Relaxed crystal structures

CaLaV2O6 (R32), relaxed in r2SCAN:
{"group": "R32", "cell": {"a": 5.453, "c": 13.21}, "sites": [["Ca", "3a", 0, 0, 0], ["La", "3b", 0, 0, 0.5], ["V", "6c", 0, 0, 0.2503], ["O", "9d", 0.5622, 0, 0], ["O", "9e", 0.4465, 0, 0.5]]}

NaV2O4 (Cmcm), no spin, relaxed in r2SCAN:
{"group": "Cmcm", "cell": {"a": 3.069, "b": 9.177, "c": 9.516}, "sites": [["Na", "4c", 0, 0.3764, 0.25], ["V", "8f", 0, 0.1196, 0.062], ["O", "4b", 0, 0.5, 0], ["O", "4c", 0, 0.0667, 0.25], ["O", "8f", 0, 0.2399, 0.601]]}
